Relaxed point defects in Ag2CdSiSe3S (Cm)

Each is one defect in a periodic cell, named by the atoms that it adds and removes. Nearby atoms may have rearranged, and its site needn't be the most stable one. Unless it was free, the lattice is the bulk crystal's, which may come from another functional.

One interstitial H atom (Ag12Cd6HS6Se18Si6, charge +1), relaxed in r2SCAN+rVV10:
49
Lattice="3.9692 8.1486 -5.9284 4.0808 8.1486 5.9443 8.05 -8.1486 0.016" pbc="T T T"
H 3.736 6.955 -4.657
S 7.825 4.071 -4.296
S 11.876 0.082 -4.146
Cd 10.111 4.133 -3.066
Si 6.132 4.128 -3.011
Si 9.995 0.022 -2.94
Cd 6.313 8.139 -2.915
Se 6.048 -2.216 -1.718
Se 1.99 1.807 -1.657
Se 6 2.283 -1.69
Se 13.977 5.898 -1.68
Se 10.038 6.379 -1.666
Se 5.967 10.438 -1.674
Se 9.995 -1.779 -1.577
Se 10.032 1.868 -1.644
Se 6.098 5.897 -1.571
Se 10.012 10.006 -1.646
Ag 8.221 13.715 -0.64
Ag 7.98 -6.343 -0.039
Ag 7.951 1.897 0.005
Ag 3.967 2.299 -0.025
Ag 3.979 5.94 -0.023
Ag 11.968 10.347 0.017
Ag 7.957 10.402 0.017
Ag 4.181 -2.154 0.138
Ag 7.91 -1.886 0.08
Ag 12.003 2.144 0.055
Ag 11.964 5.962 0.053
Ag 8.088 6.363 0.118
Se 8.358 -4.129 1.399
Se 4.422 0.1 1.421
Se 8.422 4.095 1.404
Se 12.422 8.164 1.45
Se 4.364 8.114 1.452
S 7.88 8.367 1.536
S 7.917 0.038 1.648
S 11.911 4.06 1.634
Se 8.328 12.443 1.602
S 3.857 4.11 1.657
Si 2.08 4.082 2.835
Cd 6.188 4.08 2.837
Si 6.185 8.2 2.828
Cd 10.115 8.182 2.819
Si 6.186 0.051 2.891
Cd 10.189 0.056 2.9
Si 10.175 4.092 2.88
Cd 14.086 4.09 2.986
Se 6.383 6.382 4.204
Se 10.062 2.304 4.297

One interstitial H atom (Ag12Cd6HS6Se18Si6, charge -1), loosely relaxed in r2SCAN+rVV10:
49
Lattice="3.9692 8.1486 -5.9284 4.0808 8.1486 5.9443 8.05 -8.1486 0.016" pbc="T T T"
S 11.935 -0.079 -4.355
S 7.83 3.99 -4.262
H 10.091 1.858 -4.234
Si 10.092 0.608 -3.409
Si 6.098 4.02 -3.025
Cd 6.051 8.065 -3.019
Cd 10.126 -3.845 -2.942
Cd 10.096 4.033 -2.925
Se 10.024 -1.52 -1.835
Se 2.016 1.888 -1.748
Se 9.996 10.007 -1.72
Se 6.005 10.377 -1.671
Se 6.026 -2.336 -1.552
Se 6.01 2.21 -1.626
Se 5.977 5.806 -1.598
Se 14.033 5.85 -1.634
Se 9.987 6.371 -1.641
Se 10.059 1.862 -1.446
Ag 8.208 -1.935 -0.057
Ag 3.704 5.889 -0.128
Ag 8.119 -6.311 -0.009
Ag 3.931 2.187 0.02
Ag 11.951 5.76 -0.016
Ag 7.964 6.263 0.044
Ag 7.991 9.983 0.004
Ag 7.969 14.28 0.007
Ag 3.955 -2.248 0.087
Ag 7.932 1.863 0.115
Ag 11.888 10.193 0.056
Ag 12.117 2.128 0.153
Se 12.256 7.995 1.412
Se 8.346 -4.09 1.486
Se 4.329 -0.008 1.457
Se 8.386 4.078 1.5
Se 4.359 8.027 1.466
Se 8.381 12.148 1.502
S 3.831 4.098 1.621
S 7.875 -0.078 1.653
S 11.903 4.017 1.748
S 7.891 8.135 1.674
Si 6.133 0.006 2.875
Cd 10.158 -0.001 2.92
Si 2.097 4.049 2.871
Cd 6.109 4.154 2.868
Si 6.141 8.167 2.897
Si 10.156 4.028 2.969
Cd 10.152 8.061 2.97
Se 6.088 6.377 4.324
Se 10.065 2.221 4.362

One interstitial H atom (Ag12Cd6HS6Se18Si6, atomic moments summing to 0.7 μB), loosely relaxed in r2SCAN+rVV10:
49
Lattice="3.9692 8.1486 -5.9284 4.0808 8.1486 5.9443 8.05 -8.1486 0.016" pbc="T T T"
S 11.884 0.024 -4.373
H 10.026 2.189 -4.429
S 7.818 4.084 -4.174
Si 10.081 0.93 -3.632
Si 6.038 4.056 -3.008
Cd 5.988 8.157 -2.954
Cd 6.084 -0.018 -2.89
Cd 10.003 4.192 -2.708
Se 10.062 -1.631 -1.961
Se 2.084 1.836 -1.774
Se 10.036 10.036 -1.784
Se 5.999 2.281 -1.553
Se 5.741 5.848 -1.578
Se 14.063 5.913 -1.632
Se 6.243 -2.339 -1.532
Se 10.013 1.831 -1.517
Se 10.006 6.508 -1.489
Se 6.082 10.411 -1.532
Ag 8.192 -6.225 -0.12
Ag 8.563 -2.337 -0.09
Ag 3.403 5.622 -0.115
Ag 7.775 6.294 -0.082
Ag 4.098 -2.289 -0.018
Ag 12.059 5.802 0.028
Ag 8.145 9.865 0.041
Ag 12.078 1.94 0.119
Ag 3.905 2.097 0.091
Ag 11.823 10.341 0.068
Ag 7.945 14.313 0.068
Ag 7.937 1.88 0.186
Se 12.271 8.098 1.431
Se 8.394 12.117 1.444
Se 4.268 -0.092 1.515
Se 8.423 4.147 1.476
Se 4.367 7.898 1.466
S 7.831 -0.198 1.554
S 11.895 3.941 1.644
Se 8.282 -4.181 1.68
S 3.82 4.036 1.689
S 7.931 8.031 1.71
Si 6.14 0.007 2.845
Cd 10.102 0.042 2.839
Si 10.196 4.033 2.935
Cd 6.156 4.202 2.86
Si 6.153 8.099 2.892
Cd 6.119 12.315 2.859
Si 2.1 4.046 2.972
Se 10.055 2.241 4.341
Se 6.113 6.359 4.385

One interstitial Na atom (Ag12Cd6NaS6Se18Si6, charge +1), relaxed in r2SCAN+rVV10:
49
Lattice="3.9692 8.1486 -5.9284 4.0808 8.1486 5.9443 8.05 -8.1486 0.016" pbc="T T T"
S 11.866 -0.005 -4.241
S 7.862 4.214 -4.217
Cd 6.123 -0.037 -2.96
Si 10.124 -0.017 -3.024
Cd 10.17 4.043 -3.015
Cd 2.156 4.056 -2.983
Si 6.106 4.101 -3.009
Cd 6.087 8.142 -2.988
Se 1.973 1.775 -1.651
Se 14.071 5.919 -1.695
Se 10.011 6.341 -1.652
Se 6.022 -2.318 -1.593
Se 9.979 -1.814 -1.632
Se 9.952 1.79 -1.639
Se 6.036 2.271 -1.645
Se 5.982 5.888 -1.597
Se 10.028 9.94 -1.65
Se 6.058 10.436 -1.628
Na 12.268 8.117 -1.331
Ag 3.882 -2.181 -0.071
Ag 11.957 2.34 -0.107
Ag 7.951 -6.33 0.009
Ag 3.963 2.261 -0.032
Ag 3.885 5.94 0.016
Ag 7.974 6.293 0.032
Ag 7.942 14.444 0.033
Ag 7.978 -1.879 0.101
Ag 7.942 1.864 0.106
Ag 12.019 5.655 0.066
Ag 8.031 10.04 0.08
Ag 12.026 10.522 0.16
Se 4.581 8.212 1.251
Se 8.402 -4.12 1.442
Se 4.289 0.023 1.389
Se 8.415 4.089 1.456
Se 12.397 8.101 1.484
Se 8.42 12.254 1.468
S 3.88 4.087 1.648
S 7.884 -0.012 1.723
S 7.986 8.143 1.679
S 11.95 3.944 1.784
Cd 10.492 -0.013 2.678
Si 6.037 -0.005 2.822
Si 10.157 4.047 2.933
Si 2.134 4.052 2.861
Cd 6.174 4.062 2.879
Si 6.223 8.149 2.869
Se 5.991 6.334 4.232
Se 10.065 2.181 4.275

One interstitial Na atom (Ag12Cd6NaS6Se18Si6, atomic moments summing to 0.6 μB), loosely relaxed in r2SCAN+rVV10:
49
Lattice="3.9692 8.1486 -5.9284 4.0808 8.1486 5.9443 8.05 -8.1486 0.016" pbc="T T T"
S 11.853 0.001 -4.288
S 7.814 4.22 -4.229
Si 10.103 -0.015 -3.093
Si 6.085 4.079 -2.974
Cd 10.114 4.092 -3.024
Cd 6.288 -0.08 -2.794
Cd 5.867 8.133 -2.734
Se 14.135 5.984 -1.79
Se 10.028 -1.818 -1.701
Se 2.033 1.771 -1.675
Se 9.935 1.788 -1.701
Se 6.139 2.271 -1.566
Se 9.996 6.351 -1.617
Na 12.32 8.118 -1.57
Se 10.018 9.94 -1.639
Se 5.849 5.796 -1.482
Se 6.004 10.5 -1.498
Se 6.103 -2.36 -1.442
Ag 7.946 -6.341 -0.08
Ag 3.853 -2.144 -0.09
Ag 4.025 2.161 -0.025
Ag 11.804 2.331 0
Ag 12.187 5.627 -0.032
Ag 7.92 6.405 -0.021
Ag 7.946 14.378 0.043
Ag 8.049 9.935 0.091
Ag 12.154 10.505 0.131
Ag 8.193 -1.948 0.191
Ag 8.104 1.969 0.244
Ag 3.693 6.115 0.265
Se 4.941 8.278 1.099
Se 12.387 8.087 1.416
Se 8.391 -4.203 1.492
Se 3.969 -0.007 1.537
Se 8.408 4.215 1.511
Se 8.425 12.197 1.47
S 7.583 -0.014 1.644
S 3.851 4.045 1.631
S 11.915 4.02 1.79
S 8.225 8.111 1.788
Cd 10.427 0.011 2.067
Si 5.827 -0.008 2.827
Si 6.375 8.157 2.838
Si 2.135 4.045 2.909
Cd 6.134 4.05 2.883
Cd 6.213 12.177 2.914
Si 10.145 4.076 2.991
Se 10.087 2.13 4.17
Se 5.985 6.358 4.182

One interstitial Na atom (Ag12Cd6NaS6Se18Si6, charge -1), relaxed in r2SCAN+rVV10:
49
Lattice="3.9692 8.1486 -5.9284 4.0808 8.1486 5.9443 8.05 -8.1486 0.016" pbc="T T T"
S 7.7 4.148 -4.351
S 11.779 0.031 -4.345
Si 10.007 -0.008 -3.186
Cd 10.011 4.109 -3.192
Si 6.044 4.016 -2.98
Cd 6.347 -0.08 -2.573
Cd 5.593 8.159 -2.566
Se 9.856 -1.801 -1.792
Se 9.826 1.819 -1.834
Se 9.902 6.368 -1.785
Se 9.924 9.862 -1.788
Se 2 1.734 -1.737
Se 14.152 5.998 -1.688
Se 6.244 2.33 -1.458
Se 5.852 5.756 -1.476
Se 6.231 -2.459 -1.372
Se 5.911 10.553 -1.422
Ag 3.951 -2.071 -0.108
Ag 4.016 2.111 -0.09
Ag 11.639 2.146 0.038
Ag 12.068 5.833 -0.047
Ag 12.066 10.404 -0.001
Ag 7.999 -6.108 0.082
Ag 3.623 6.005 0.131
Ag 7.981 6.218 0.058
Ag 8.068 9.858 0.091
Ag 8.045 14.351 0.07
Ag 8.949 -1.397 0.797
Ag 8.853 1.449 0.751
S 6.779 -0.049 0.996
Se 5.155 8.158 1
Se 12.264 8.115 1.382
Se 8.407 -3.917 1.479
Se 8.403 3.957 1.493
Se 8.359 12.139 1.48
Se 3.534 0.012 1.562
S 3.792 4.008 1.64
S 11.837 4.029 1.671
S 8.374 8.028 1.822
Cd 10.793 0.087 2.114
Si 5.514 -0.03 2.645
Cd 6.096 4.019 2.815
Si 6.495 8.109 2.808
Cd 6.095 12.166 2.85
Si 2.108 4.086 2.968
Si 10.144 4.053 3.011
Na 8.283 -0.033 3.652
Se 10.16 2.11 4.244
Se 6.047 6.314 4.155

One interstitial N atom (Ag12Cd6NS6Se18Si6, charge -3), relaxed in r2SCAN+rVV10:
49
Lattice="3.9692 8.1486 -5.9284 4.0808 8.1486 5.9443 8.05 -8.1486 0.016" pbc="T T T"
S 11.846 0.006 -4.376
S 7.946 3.922 -4.029
Si 10.051 -0.074 -3.234
Cd 6.288 0.035 -2.981
Si 6.077 4.054 -2.984
Si 9.845 8.254 -2.946
Cd 10.286 3.963 -2.736
Cd 5.804 8.323 -2.689
Se 9.798 -2.004 -2.147
Se 6.153 -2.307 -1.694
Se 10.168 1.526 -1.563
Se 2.194 1.97 -1.649
Se 5.933 2.26 -1.566
Se 5.912 5.845 -1.562
Se 13.96 5.972 -1.58
Se 9.992 6.382 -1.577
Se 5.865 10.63 -1.582
Se 9.742 10.001 -1.468
Ag 3.706 6.326 -0.299
Ag 8.07 -6.317 -0.181
Ag 8.09 2.039 -0.083
Ag 11.903 10.578 -0.121
Ag 8.002 14.464 -0.148
Ag 8.01 -1.857 0.101
Ag 12.554 1.187 0.097
Ag 7.935 6.254 0.067
Ag 11.972 5.836 0.16
Ag 7.486 9.864 0.183
Ag 4.372 -2.408 0.258
Ag 3.916 2.084 0.324
N 10.022 -1.538 1.151
Se 12.361 8.263 1.253
Se 8.563 12.197 1.323
S 11.712 3.732 1.424
Se 8.298 -4.255 1.512
S 7.424 0.219 1.599
Se 8.206 4.086 1.605
Se 4.014 -0.134 1.676
S 3.884 4.119 1.697
S 8.083 8.102 1.797
Se 4.542 7.749 2.011
Si 10.136 -2.89 2.111
Cd 6.101 12.048 2.412
Cd 9.839 0.038 2.697
Si 10.147 4.027 2.84
Cd 5.948 4.22 3.134
Si 6.412 8.149 3.129
Se 10.049 2.218 4.228
Se 6.408 6.402 4.634

One interstitial N atom (Ag12Cd6NS6Se18Si6, charge -1), loosely relaxed in r2SCAN+rVV10:
49
Lattice="3.9692 8.1486 -5.9284 4.0808 8.1486 5.9443 8.05 -8.1486 0.016" pbc="T T T"
S 11.845 0.07 -4.351
S 7.88 4.028 -4.257
Si 10.12 -0.05 -3.086
Si 6.093 4.033 -3.095
Cd 6.069 8.106 -3.083
Cd 10.091 4.019 -2.842
N 11.092 7.087 -2.542
Se 10 10.095 -1.814
Se 10.123 -1.881 -1.722
Se 6 2.23 -1.711
Se 5.97 5.836 -1.678
Se 5.948 10.34 -1.668
Se 6.299 -2.376 -1.561
Se 10.086 1.681 -1.618
Se 1.949 1.792 -1.535
Se 14.232 5.761 -1.547
Se 10.236 6.082 -1.243
Ag 7.95 6.825 -0.266
Ag 8.055 2.769 -0.219
Ag 8.009 9.886 -0.11
Ag 7.835 -6.079 0.028
Ag 4.2 -2.303 -0.029
Ag 4.01 2.048 0.047
Ag 11.89 10.353 -0.012
Ag 12.038 1.831 0.128
Ag 3.997 6.059 0.09
Ag 8.182 14.42 0.094
Ag 8.276 -1.67 0.193
Ag 12.335 5.708 0.277
S 7.86 0.602 1.12
Se 12.397 8.105 1.431
Se 8.408 12.146 1.392
Se 8.332 -3.956 1.536
Se 4.37 -0.118 1.482
Se 8.473 4.549 1.525
S 3.813 4.023 1.584
S 11.955 3.785 1.743
Se 4.163 8.025 1.797
S 7.856 8.244 1.761
Si 6.361 0.204 2.614
Cd 6.127 4.208 2.798
Si 2.12 4.021 2.893
Si 10.205 3.994 2.938
Cd 10.187 8.005 2.948
Cd 6.215 12.109 2.906
Si 6.084 8.154 2.977
Cd 9.333 -0.275 3.093
Se 9.972 2.138 4.244
Se 6.221 6.342 4.364

One interstitial N atom (Ag12Cd6NS6Se18Si6, charge +1), loosely relaxed in r2SCAN+rVV10:
49
Lattice="3.9692 8.1486 -5.9284 4.0808 8.1486 5.9443 8.05 -8.1486 0.016" pbc="T T T"
S 4.362 8.148 -4.647
S 7.782 4.138 -4.327
N 11.542 -0.016 -3.334
Si 6.054 4.148 -3.078
Cd 6.464 8.135 -3.065
Cd 9.99 4.03 -2.985
Si 9.928 -0.02 -2.842
Se 5.974 2.284 -1.768
Se 6.051 -2.257 -1.705
Se 2.1 1.81 -1.739
Se 13.979 5.834 -1.669
Se 5.953 5.94 -1.68
Se 10.081 6.334 -1.659
Se 5.994 10.339 -1.676
Se 10.031 9.944 -1.633
Se 9.813 -1.87 -1.526
Se 9.806 1.826 -1.517
Ag 8.075 -6.208 -0.184
Ag 8.013 14.388 -0.19
Ag 11.94 2.108 -0.087
Ag 3.871 5.969 -0.063
Ag 7.988 6.28 -0.081
Ag 4.022 -2.175 -0.042
Ag 4.037 2.25 0.016
Ag 7.963 10.144 0.042
Ag 11.983 10.377 0.047
Ag 7.747 1.972 0.139
Ag 11.989 5.935 0.102
Ag 7.803 -2.006 0.231
Se 4.598 0.02 1.339
Se 4.372 8.133 1.407
Se 12.436 8.158 1.444
Se 8.3 12.361 1.446
Se 8.283 -4.242 1.511
Se 8.329 4.148 1.474
S 7.9 8.169 1.547
S 11.858 3.977 1.601
S 3.806 4.105 1.625
S 8.006 0.007 1.659
Cd 10.148 8.138 2.809
Si 6.176 8.158 2.799
Si 6.269 -0.002 2.891
Cd 10.26 -0.014 2.921
Si 2.09 4.001 2.88
Cd 6.076 4.035 2.886
Si 10.146 4.066 2.871
Cd 14.083 4.123 2.884
Se 6.139 6.364 4.212
Se 10.049 2.267 4.283

One interstitial N atom (Ag12Cd6NS6Se18Si6, charge -2, atomic moments summing to 0.7 μB), loosely relaxed in r2SCAN+rVV10:
49
Lattice="3.9692 8.1486 -5.9284 4.0808 8.1486 5.9443 8.05 -8.1486 0.016" pbc="T T T"
S 7.775 3.819 -4.356
S 11.74 -0.001 -4.276
Cd 6.148 8.037 -3.371
Cd 10.084 3.992 -3.12
Si 6.086 4.005 -3.049
Si 10.082 -0.009 -2.909
Cd 6.018 0.096 -2.862
Se 1.788 1.876 -1.79
Se 6.001 5.883 -1.751
Se 9.852 6.265 -1.824
Se 9.909 10.043 -1.766
Se 5.887 10.192 -1.774
Se 5.837 -2.2 -1.626
Se 10.107 1.828 -1.551
Se 14.276 5.605 -1.581
Se 10.112 -1.844 -1.546
Se 5.863 2.341 -1.516
N 12.319 8.104 -1.344
Ag 12.014 6.156 -0.24
Ag 12.049 10.084 -0.161
Ag 7.901 -1.912 -0.098
Ag 7.857 9.991 -0.101
Ag 3.619 1.789 -0.025
Ag 7.968 1.964 -0.018
Ag 7.935 6.418 -0.022
Ag 7.873 -6.219 0.095
Ag 4.096 5.873 0.091
Ag 8.187 14.409 0.091
Ag 3.782 -2.233 0.234
Ag 12.101 2.25 0.188
Se 4.44 -0.087 1.414
Se 8.414 4.186 1.373
Se 8.375 12.146 1.441
Se 8.408 -4.034 1.467
S 7.933 0.005 1.494
S 3.83 3.865 1.516
S 11.909 4.338 1.519
Se 4.256 8.112 1.481
Se 12.344 8.127 1.71
S 7.856 8.228 1.666
Cd 6.132 4.08 2.728
Si 10.203 4.24 2.835
Cd 14.149 4.166 2.816
Si 2.178 3.912 2.871
Si 6.085 8.167 2.854
Cd 10.094 -0.107 3.075
Si 7.077 -0.001 3.464
Se 10.19 2.433 4.158
Se 6.095 6.322 4.185

One interstitial N atom (Ag12Cd6NS6Se18Si6, atomic moments summing to 0.7 μB), loosely relaxed in r2SCAN+rVV10:
49
Lattice="3.9692 8.1486 -5.9284 4.0808 8.1486 5.9443 8.05 -8.1486 0.016" pbc="T T T"
S 4.375 8.143 -4.717
S 7.802 4.12 -4.29
N 11.553 -0.008 -3.376
Cd 6.405 8.13 -3.152
Si 6.054 4.133 -3.064
Cd 10.033 4.005 -2.955
Si 9.988 -0.007 -2.829
Se 2.12 1.822 -1.78
Se 6.024 -2.253 -1.693
Se 5.944 2.293 -1.725
Se 13.951 5.835 -1.66
Se 5.942 5.951 -1.694
Se 6.001 10.323 -1.693
Se 10.068 6.331 -1.646
Se 10.027 9.951 -1.639
Se 9.795 -1.861 -1.505
Se 9.798 1.824 -1.478
Ag 8.067 -6.195 -0.253
Ag 8.011 14.357 -0.255
Ag 11.948 2.14 -0.087
Ag 3.856 5.969 -0.065
Ag 7.954 6.275 -0.088
Ag 3.987 -2.202 -0.018
Ag 3.977 2.251 0.047
Ag 7.954 10.173 0.036
Ag 11.979 5.956 0.132
Ag 11.968 10.352 0.073
Ag 7.801 -2.006 0.245
Ag 7.728 1.927 0.166
Se 4.61 0.01 1.337
Se 8.363 4.138 1.439
Se 4.382 8.141 1.401
Se 8.332 12.351 1.445
Se 8.293 -4.238 1.513
S 7.916 8.172 1.522
Se 12.423 8.165 1.494
S 11.882 3.988 1.629
S 3.809 4.119 1.642
S 8.005 -0.004 1.693
Si 6.201 8.156 2.784
Cd 10.137 8.155 2.838
Si 6.263 -0.007 2.905
Cd 10.278 -0.017 2.935
Si 2.077 4.007 2.885
Cd 6.114 4.03 2.855
Si 10.15 4.077 2.876
Cd 14.136 4.162 2.891
Se 6.165 6.351 4.175
Se 10.016 2.273 4.276

One interstitial Zn atom (Ag12Cd6S6Se18Si6Zn, charge +2), loosely relaxed in r2SCAN+rVV10:
49
Lattice="3.9692 8.1486 -5.9284 4.0808 8.1486 5.9443 8.05 -8.1486 0.016" pbc="T T T"
S 7.754 4.088 -4.402
S 11.896 0.125 -4.231
Cd 9.894 3.845 -3.1
Si 6.081 4.089 -3.065
Cd 6.134 8.148 -3.05
Si 10.131 -0.031 -3.044
Se 5.991 -2.234 -1.671
Se 2.006 1.803 -1.682
Se 6.023 2.275 -1.685
Se 6.085 5.899 -1.672
Se 14.193 5.905 -1.702
Se 9.95 6.283 -1.728
Se 6.084 10.413 -1.654
Se 10.069 -1.825 -1.643
Se 10.063 1.737 -1.595
Se 9.954 9.973 -1.649
Ag 7.937 -6.426 -0.161
Ag 3.888 -2.187 -0.1
Ag 7.989 -1.784 -0.056
Ag 7.987 1.784 -0.03
Ag 3.98 2.206 -0.035
Ag 12.069 2.292 -0.023
Ag 12.023 5.927 -0.048
Ag 4.023 5.981 -0.038
Ag 7.991 10.081 0.117
Ag 11.887 10.249 0.06
Ag 8.182 14.552 0.143
Ag 7.878 6.155 0.178
Se 4.473 8.197 1.336
Se 4.348 -0.002 1.358
Se 8.414 3.963 1.434
Se 12.453 8.097 1.431
Se 8.385 -4.071 1.494
Se 8.356 12.288 1.465
S 3.917 4.082 1.566
S 7.958 8.137 1.636
S 11.92 4.095 1.655
S 7.908 -0.01 1.782
Si 2.243 3.998 2.841
Cd 6.183 4.06 2.847
Si 6.204 8.164 2.845
Zn 8.122 -2.06 2.945
Si 6.022 0.065 2.875
Cd 10.498 0.216 2.947
Si 10.183 4.107 2.888
Cd 10.231 8.164 2.881
Cd 6.128 12.218 2.894
Se 6.001 6.332 4.194
Se 9.996 2.342 4.337

One interstitial Zn atom (Ag12Cd6S6Se18Si6Zn), relaxed in r2SCAN+rVV10:
49
Lattice="3.9692 8.1486 -5.9284 4.0808 8.1486 5.9443 8.05 -8.1486 0.016" pbc="T T T"
S 7.821 4.026 -4.349
S 4.086 8.135 -4.24
Cd 10.127 3.895 -3.188
Si 6.112 4.033 -3.061
Si 10.417 -0.014 -2.981
Cd 6.309 8.143 -2.981
Se 10.039 6.298 -1.893
Se 10.052 9.994 -1.864
Se 5.993 -2.211 -1.698
Se 6.006 2.205 -1.706
Se 6.109 5.841 -1.655
Se 10.206 -1.829 -1.603
Se 10.222 1.807 -1.594
Se 1.847 1.852 -1.648
Se 14.016 5.867 -1.583
Se 6.07 10.423 -1.632
Ag 8.036 -1.867 -0.135
Ag 8.042 1.893 -0.14
Ag 3.904 2.26 -0.112
Ag 3.947 -2.243 -0.044
Ag 8.086 6.286 0.03
Ag 8.073 9.969 0.013
Ag 11.963 10.2 0.03
Ag 7.924 -6.261 0.124
Ag 12.153 2.204 0.139
Ag 4.118 5.931 0.064
Ag 11.927 6.059 0.051
Zn 10.139 8.126 0.09
Ag 7.907 14.397 0.096
Se 4.381 0.023 1.275
Se 8.441 -4.011 1.425
Se 8.434 4.052 1.412
S 7.921 0.016 1.504
Se 4.129 8.13 1.517
Se 8.4 12.18 1.452
Se 12.702 8.146 1.592
S 3.872 4.031 1.651
S 11.928 4.141 1.667
S 7.618 8.141 1.708
Si 6.162 0.006 2.671
Cd 10.14 8.139 2.711
Cd 6.183 4.251 2.779
Si 2.138 4.083 2.9
Si 10.187 4.1 2.903
Si 5.907 8.166 2.939
Cd 6.163 12.241 2.891
Cd 10.007 0.01 3.005
Se 10.072 2.314 4.331
Se 5.966 6.354 4.337

One interstitial Zn atom (Ag12Cd6S6Se18Si6Zn, charge +1, atomic moments summing to 0.6 μB), relaxed in r2SCAN+rVV10:
49
Lattice="3.9692 8.1486 -5.9284 4.0808 8.1486 5.9443 8.05 -8.1486 0.016" pbc="T T T"
S 11.86 0.001 -4.295
S 7.837 3.915 -4.284
Si 6.073 3.888 -3.098
Cd 6.075 8.106 -3.088
Cd 6.218 -0.077 -3.019
Si 10.131 -0.018 -3.049
Cd 10.112 4.033 -3.013
Se 5.987 5.77 -1.755
Se 6.031 10.465 -1.776
Se 5.933 -2.31 -1.682
Se 10.056 -1.83 -1.66
Se 5.923 2.142 -1.655
Se 9.977 9.929 -1.676
Se 2.031 1.823 -1.559
Se 10.07 1.769 -1.623
Se 14.089 5.914 -1.596
Se 9.997 6.312 -1.642
Ag 7.943 -1.829 -0.102
Ag 7.962 1.842 -0.064
Zn 6.02 8.101 -0.13
Ag 11.996 10.298 -0.101
Ag 12.105 2.18 -0.016
Ag 11.993 5.945 0.007
Ag 4.012 6.141 0.009
Ag 7.916 6.143 -0.004
Ag 7.93 9.938 -0.001
Ag 8.037 -6.203 0.111
Ag 3.954 -2.321 0.083
Ag 7.989 14.361 0.116
Ag 3.979 2.215 0.169
Se 8.361 -3.963 1.44
Se 4.323 -0.066 1.408
Se 8.371 3.992 1.449
Se 12.449 8.143 1.43
Se 8.357 12.115 1.424
S 7.795 -0.017 1.604
S 11.924 4.065 1.634
S 3.876 4.204 1.602
S 7.856 8.068 1.737
Se 4.285 8.222 1.696
Si 2.12 4.202 2.818
Si 6.079 -0.042 2.873
Si 10.179 4.049 2.862
Cd 6.139 4.061 2.891
Cd 6.134 12.187 2.898
Cd 9.866 0.029 3.053
Si 6.165 8.129 3.077
Se 10.169 2.293 4.319
Se 6.058 6.28 4.37

One interstitial Fe atom (Ag12Cd6FeS6Se18Si6, charge +2, atomic moments summing to 3.7 μB), loosely relaxed in r2SCAN+rVV10:
49
Lattice="3.9692 8.1486 -5.9284 4.0808 8.1486 5.9443 8.05 -8.1486 0.016" pbc="T T T"
S 7.781 4.111 -4.389
S 11.882 0.169 -4.207
Cd 9.943 3.909 -3.097
Si 6.098 4.12 -3.066
Si 10.105 0.007 -3.037
Cd 6.111 8.164 -3.012
Se 5.984 -2.217 -1.677
Se 2.011 1.835 -1.709
Se 6.04 2.3 -1.691
Se 14.205 5.906 -1.69
Se 10.025 6.332 -1.744
Se 9.953 10.012 -1.662
Se 10.057 -1.794 -1.643
Se 10.027 1.784 -1.606
Se 6.103 5.912 -1.65
Se 6.056 10.437 -1.639
Ag 7.918 -6.536 -0.254
Ag 3.899 -2.154 -0.074
Ag 3.987 2.236 -0.063
Ag 12.061 5.928 -0.059
Ag 4.019 5.987 -0.056
Ag 7.981 -1.867 -0.037
Ag 7.989 1.799 0.014
Ag 12.028 2.297 -0.011
Ag 7.995 6.196 0.107
Ag 7.978 10.144 0.116
Ag 11.866 10.265 0.079
Ag 8.215 14.645 0.123
Se 4.444 8.201 1.333
Se 4.304 0.04 1.374
Se 8.413 4.008 1.422
Se 12.435 8.107 1.432
Se 8.401 -4.094 1.465
Se 8.38 12.35 1.453
S 3.914 4.099 1.564
S 7.942 8.17 1.603
S 7.862 -0.037 1.742
S 11.921 4.111 1.659
Si 2.24 4.009 2.841
Cd 6.182 4.095 2.833
Si 6.195 8.189 2.824
Fe 8.2 -2.055 2.878
Si 6.003 0.099 2.865
Cd 10.419 0.212 2.895
Si 10.176 4.121 2.884
Cd 10.198 8.19 2.873
Cd 6.148 12.257 2.877
Se 6.029 6.362 4.186
Se 9.967 2.343 4.315

One interstitial Fe atom (Ag12Cd6FeS6Se18Si6, charge +4, atomic moments summing to 3.8 μB), relaxed in r2SCAN+rVV10:
49
Lattice="3.9692 8.1486 -5.9284 4.0808 8.1486 5.9443 8.05 -8.1486 0.016" pbc="T T T"
S 7.778 4.125 -4.4
S 11.885 0.108 -4.253
Si 10.121 -0.024 -3.06
Cd 9.869 3.828 -3.057
Si 6.085 4.112 -3.093
Cd 6.107 8.178 -3.04
Se 5.974 -2.216 -1.659
Se 1.994 1.823 -1.693
Se 6.035 2.303 -1.685
Se 6.087 5.911 -1.679
Se 14.146 5.956 -1.736
Se 10.016 6.293 -1.738
Se 10.074 -1.81 -1.635
Se 10.064 1.721 -1.573
Se 10 9.98 -1.64
Se 6.052 10.451 -1.628
Ag 7.945 -6.374 -0.135
Ag 3.869 -2.133 -0.08
Ag 7.984 -1.855 -0.065
Ag 3.975 2.238 -0.097
Ag 4.034 5.968 -0.058
Ag 7.989 1.818 -0.017
Ag 12.035 2.311 0.008
Ag 12.047 5.969 -0.041
Ag 7.918 6.201 0.116
Ag 7.997 10.08 0.076
Ag 11.928 10.298 0.056
Ag 8.118 14.537 0.084
Se 4.47 8.191 1.313
Se 4.334 0.046 1.365
Se 8.419 4.005 1.417
Se 12.432 8.132 1.438
Se 8.364 12.286 1.439
Se 8.352 -4.042 1.522
S 3.922 4.084 1.573
S 7.958 8.157 1.624
S 7.91 -0.029 1.742
S 11.938 4.138 1.655
Si 2.257 4.007 2.842
Si 6.196 8.176 2.824
Fe 8.121 -2.018 2.884
Si 6.012 0.098 2.859
Cd 10.486 0.289 2.887
Cd 6.2 4.087 2.852
Si 10.193 4.141 2.871
Cd 10.212 8.182 2.886
Cd 6.153 12.242 2.884
Se 6.01 6.357 4.199
Se 10.022 2.378 4.333
